Relaxed surfaces of Lu3S2Se2 (C2/m)

Miller indices refer to the conventional cell with roughly a = 13.1 Å, b = 3.9 Å, c = 6.7 Å, beta = 103.4°. A slab's termination, or an adsorbate's site, needn't be the most stable one. Unless it was free, the lattice is the bulk crystal's, which may come from another functional.

A (201) slab (12 Lu, 8 S and 8 Se atoms), relaxed in r2SCAN+rVV10:
28
Lattice="3.9089 0 0 1.9545 10.3409 0 0 0 30.5509" pbc="T T F"
S 3.908 0.276 7.646
Se 1.954 6.988 8.253
Lu 3.909 9.064 8.331
Lu 3.909 5.307 9.278
Se 1.954 3.338 9.444
Lu 3.909 1.387 10.019
S 3.909 10.005 10.687
S 3.907 5.875 11.714
Lu 1.953 4.114 12.26
Se 3.908 2.163 12.762
Lu 1.955 0.233 13.283
Se 1.955 8.612 13.614
Lu 3.91 6.681 14.22
S 1.956 4.932 14.727
S 1.953 0.809 15.824
Lu 1.954 9.401 16.331
Se 3.909 7.47 16.936
Lu 1.954 5.508 17.267
Se 3.909 3.578 17.789
Lu 1.956 1.627 18.291
S 1.956 10.207 18.837
S 1.955 6.076 19.864
Lu 3.909 4.354 20.532
Se 1.955 2.402 21.107
Lu 3.909 0.434 21.273
Lu 1.955 7.017 22.22
Se 3.909 9.094 22.298
S 3.909 5.465 22.905

A (001) slab (6 Lu, 4 S and 4 Se atoms), relaxed in r2SCAN+rVV10:
14
Lattice="3.9089 0 0 1.9545 6.5048 0 0 0 26.4351" pbc="T T F"
S 3.909 2.822 7.652
Lu 1.954 4.286 8.468
Se 3.909 6.243 9.01
Lu 3.909 1.51 9.945
Se 1.954 3.255 10.977
Lu 3.909 5.171 11.698
S 3.909 0.352 12.302
S 3.909 4.248 14.133
Lu 1.954 5.934 14.737
Se 1.954 1.346 15.458
Lu 3.909 3.091 16.49
Se 1.954 4.862 17.425
Lu 1.954 0.315 17.967
S 3.909 1.779 18.783

A (31-1) slab (12 Lu, 8 S and 8 Se atoms), relaxed in r2SCAN+rVV10:
28
Lattice="7.7428 0 0 3.4945 7.6579 0 0 0 23.8475" pbc="T T F"
S 1.627 2.092 7.28
Se 5.504 5.731 7.637
Se 5.693 1.857 7.658
S 9.555 5.682 7.804
Lu 0.071 0.064 7.888
Lu 3.595 3.683 7.926
Lu 7.596 3.896 7.892
Se 0.177 0.105 10.545
Lu 5.752 1.899 10.504
S 7.518 3.887 10.452
Lu 9.418 5.728 10.516
Lu 5.644 5.77 10.544
Se 3.639 3.716 10.58
S 7.526 7.585 10.634
S 5.534 5.767 13.214
Se 5.926 1.979 13.268
Lu 3.814 3.795 13.343
Se 9.388 5.589 13.303
Lu 3.642 7.624 13.331
Lu 7.416 7.582 13.303
S 2.047 1.807 13.396
Lu 5.971 2.011 15.921
S 0.011 0.012 16.043
Lu 1.97 1.798 15.955
Lu 9.494 5.63 15.96
Se 3.873 3.837 16.19
Se 7.556 7.621 16.211
S 7.938 3.603 16.567

A (101) slab (12 Lu, 8 S and 8 Se atoms), relaxed in r2SCAN+rVV10:
28
Lattice="3.9089 0 0 0 15.9318 0 0 0 23.4402" pbc="T T F"
Se 0 0.026 7.328
Se 0 12.146 7.484
S 0 3.674 7.698
S 0 8.453 7.699
Lu 1.954 1.996 7.947
Lu 1.954 10.133 7.874
Lu 1.954 14.08 7.925
Lu 0 4.116 10.256
Se 1.954 6.136 10.294
Lu 0 8.153 10.293
Lu 0 12.201 10.434
S 1.954 14.029 10.414
S 1.954 2.284 10.477
Se 1.954 10.151 10.579
Se 0 0.136 12.861
S 0 8.003 12.963
S 0 12.19 13.026
Lu 1.954 14.018 13.007
Lu 1.954 2.134 13.147
Se 0 4.151 13.146
Lu 1.954 6.171 13.184
Lu 0 8.29 15.493
Lu 0 12.139 15.515
Lu 0 0.154 15.566
S 1.954 1.834 15.741
S 1.954 6.613 15.742
Se 1.954 14.072 15.956
Se 1.954 10.261 16.113
